Crystal record: Ba2NaO3 (Immm)

This crystal was built from Ba2AgO3 (Immm; itself a constructed crystal) by replacing Ag by Na.

Method
The geometry is from r2SCAN (500 eV cutoff) under symmetry constraints. Values from the hybrid HSE06, PBEsol and the machine-learned potential MACE-MPA-0 follow a separate relaxation.

Computing times, on virtual CPUs of a shared AMD EPYC server
Method | k-points | One run
r2SCAN | 10×10×10 | 83 s on 1 CPU
PBEsol | 10×10×10 | 92 s on 1 CPU
r2SCAN (second run) | 10×10×10 | 66 s on 1 CPU
HSE06 | 8×8×8 | 59 s on 6 CPUs
MACE-MPA-0 | n/a | under 1 s on 1 CPU
One run is the wall time to compute the 6-atom cell from scratch, at fixed geometry with those k-points, plus any analysis of its bands, orbitals and charges, which differs between methods.

HSE06 tends to make a metal's bands too wide and its moments too large, so a GGA is often nearer to measurement. The density of states is a broadened average over interpolated bands, and can be 20% or more from the value at the Fermi level itself.

Structure
The crystal is orthorhombic (Immm). Its primitive cell in POSCAR format:
Ba2NaO3
1.0
-3.6701 0 0
0 4.3429 0
1.835 -2.1715 -6.975
O Na Ba
3 1 2
Direct
0 0.5 0
0.8317 0.8317 0.6635
0.1683 0.1683 0.3365
0 0 0
0.6484 0.6484 0.2968
0.3516 0.3516 0.7032

Properties
Formation energy (eV/atom): r2SCAN gives −2.074, HSE06 gives −1.774, PBEsol gives −1.957, MACE-MPA-0 gives −2.042
Volume per atom (Å³): r2SCAN gives 18.53, HSE06 gives 18.46, PBEsol gives 17.98, MACE-MPA-0 gives 19.23
Bulk modulus (GPa): PBEsol gives 63, MACE-MPA-0 gives 49
Density of states at E_F (states/eV per atom): r2SCAN gives 1.59, HSE06 gives 0.87, PBEsol gives 1.54
Shear modulus (GPa): PBEsol gives 20, MACE-MPA-0 gives 21
Debye temperature from elasticity (K): PBEsol gives 249, MACE-MPA-0 gives 255
Highest phonon at Γ (cm⁻¹): r2SCAN gives 497, HSE06 gives 491, PBEsol gives 498, MACE-MPA-0 gives 459

It has no band gap in r2SCAN, and the states at the Fermi level are mainly O p. It has none in HSE06 either.

Stability
At 0 K, r2SCAN finds no imaginary vibration at the zone centre, though HSE06 finds it unstable, with imaginary vibration at the zone centre (down to 296i cm⁻¹).